Relaxed surfaces of BaZnAl4Si2 (R-3m)

Miller indices refer to the conventional cell with roughly a = 4.2 Å, c = 33.9 Å. A slab's termination, or an adsorbate's site, needn't be the most stable one. Unless it was free, the lattice is the bulk crystal's, which may come from another functional.

A (0001) slab (8 Al, 2 Ba, 4 Si and 2 Zn atoms), relaxed in r2SCAN:
16
Lattice="4.2148 0 0 0 7.3002 0 0 0 27.0103" pbc="T T F"
Ba 0 7.283 8.211
Si 0 2.459 10.102
Si 2.107 6.059 10.162
Al 2.107 1.254 10.893
Al 0 4.838 10.879
Al 0 2.426 12.631
Al 2.107 6.095 12.7
Zn 2.107 1.217 13.505
Zn 0 4.867 13.505
Al 2.107 3.639 14.31
Al 0 0.008 14.379
Al 2.107 1.179 16.118
Al 0 4.896 16.132
Si 2.107 3.675 16.849
Si 0 7.275 16.908
Ba 0 2.45 18.799

A (0001) slab with Al2BaSi2 beyond the crystal's formula (6 Al, 2 Ba, 4 Si and 1 Zn atoms), relaxed in r2SCAN:
13
Lattice="4.2148 0 0 -2.1074 3.6501 0 0 0 33.0102" pbc="T T F"
Al 0 0 8.097
Si 0 2.433 8.445
Ba 2.107 1.217 10.887
Si 0 0 13.152
Al 0 2.433 13.903
Al 0 0 15.682
Zn 0 2.433 16.505
Al 2.107 1.217 17.329
Al 0 2.433 19.107
Si 2.107 1.217 19.858
Ba 0 0 22.123
Si 0 2.433 24.566
Al 2.107 1.217 24.913

A (0001) slab with BaSi4 beyond the crystal's formula (4 Al, 2 Ba, 6 Si and 1 Zn atoms), relaxed in r2SCAN:
13
Lattice="4.2148 0 0 -2.1074 3.6501 0 0 0 33.0102" pbc="T T F"
Si 0 0 8.239
Si 0 2.433 8.376
Ba 2.107 1.217 10.903
Si 0 0 13.158
Al 0 2.433 13.891
Al 0 0 15.683
Zn 0 2.433 16.505
Al 2.107 1.217 17.327
Al 0 2.433 19.119
Si 2.107 1.217 19.852
Ba 0 0 22.107
Si 0 2.433 24.634
Si 2.107 1.217 24.771
